Relaxed surfaces of Cu2MnIn (Fm-3m)

Miller indices refer to the conventional cell with roughly a = 6.2 Å. A slab's termination, or an adsorbate's site, needn't be the most stable one. Unless it was free, the lattice is the bulk crystal's, which may come from another functional.

A (210) slab (12 Cu, 6 In and 6 Mn atoms, net moment 23.8 μB), relaxed in RPBE with the first 14 atoms held:
24
Lattice="6.288 0 0 -3.144 7.0302 0 0 0 22.0732" pbc="T T F"
Cu 1.786 2.029 6.12
Cu 4.502 2.029 6.12
In 0 6.733 6.441
Mn 0 0.009 6.66
Cu -1.785 4.792 7.151
Cu 1.785 4.792 7.151
In 0 2.812 8.029
Mn 3.144 2.812 8.029
Cu 1.572 0.703 8.732
Cu 4.716 0.703 8.732
Mn 0 5.624 9.435
In 3.144 5.624 9.435
Cu -1.572 3.515 10.138
Cu 1.572 3.515 10.138
Mn 0 1.438 10.842
In 3.144 1.365 10.764
Cu -1.591 6.284 11.568
Cu 1.591 6.284 11.568
Mn 3.144 4.243 12.242
In 0 4.171 12.47
Cu 1.73 2.084 12.909
Cu 4.558 2.084 12.909
Mn 0 7.001 13.529
In 0 0.067 13.751

A (210) slab (12 Cu, 6 In and 6 Mn atoms, net moment 23.8 μB), relaxed in RPBE with the first 14 atoms held:
24
Lattice="6.288 0 0 -3.144 7.0302 0 0 0 22.0732" pbc="T T F"
In 0 0.034 5.818
Mn 3.144 0.013 6.034
Cu 1.667 2.115 6.633
Cu 4.621 2.115 6.633
In 0 4.217 7.119
Mn 3.144 4.269 7.329
Cu -1.572 6.327 8.029
Cu 1.572 6.327 8.029
Mn 0 1.406 8.732
In 3.144 1.406 8.732
Cu -1.572 3.515 9.435
Cu 1.572 3.515 9.435
Mn 0 5.624 10.138
In 3.144 5.624 10.138
Cu 1.62 0.684 10.877
Cu 4.668 0.684 10.877
Mn 3.144 2.809 11.342
In 0 2.89 11.617
Cu -1.842 4.76 12.449
Cu 1.842 4.76 12.449
Mn 0 0.016 12.9
In 0 6.645 13.173
Cu 1.862 2.006 13.339
Cu 4.426 2.006 13.339

A (210) slab with H added as an adsorbate (12 Cu, 1 H, 6 In and 6 Mn atoms, net moment 23.6 μB), relaxed in RPBE with the first 14 atoms held:
25
Lattice="6.288 0 0 -3.144 7.0302 0 0 0 22.0732" pbc="T T F"
In 0 0.034 5.818
Mn 3.144 0.013 6.034
Cu 1.667 2.115 6.633
Cu 4.621 2.115 6.633
In 0 4.217 7.119
Mn 3.144 4.269 7.329
Cu -1.572 6.327 8.029
Cu 1.572 6.327 8.029
Mn 0 1.406 8.732
In 3.144 1.406 8.732
Cu -1.572 3.515 9.435
Cu 1.572 3.515 9.435
Mn 0 5.624 10.138
In 3.144 5.624 10.138
Cu 1.568 0.702 10.858
Cu 4.72 0.702 10.857
Mn 3.144 2.73 11.454
In 0 2.948 11.53
Cu -1.843 4.748 12.439
Cu 1.843 4.748 12.439
Mn 3.144 6.991 12.967
In 0 6.704 13.063
Cu 1.669 1.957 13.4
Cu 4.619 1.957 13.4
H 0 1.414 14.086

A (210) slab with H added as an adsorbate (12 Cu, 1 H, 6 In and 6 Mn atoms, net moment 24 μB), relaxed in RPBE with the first 14 atoms held:
25
Lattice="6.288 0 0 -3.144 7.0302 0 0 0 22.0732" pbc="T T F"
Cu 1.786 2.029 6.12
Cu 4.502 2.029 6.12
In 0 6.733 6.441
Mn 0 0.009 6.66
Cu -1.785 4.792 7.151
Cu 1.785 4.792 7.151
In 0 2.812 8.029
Mn 3.144 2.812 8.029
Cu 1.572 0.703 8.732
Cu 4.716 0.703 8.732
Mn 0 5.624 9.435
In 3.144 5.624 9.435
Cu -1.572 3.515 10.138
Cu 1.572 3.515 10.138
In 3.144 1.364 10.749
Mn 0 1.486 10.905
Cu -1.621 6.318 11.569
Cu 1.621 6.318 11.569
Mn 3.144 4.282 12.286
In 0 4.211 12.397
Cu 1.722 2.116 12.926
Cu 4.566 2.116 12.926
Mn 0 6.958 13.52
H 3.144 2.905 13.614
In 0 0.081 13.769
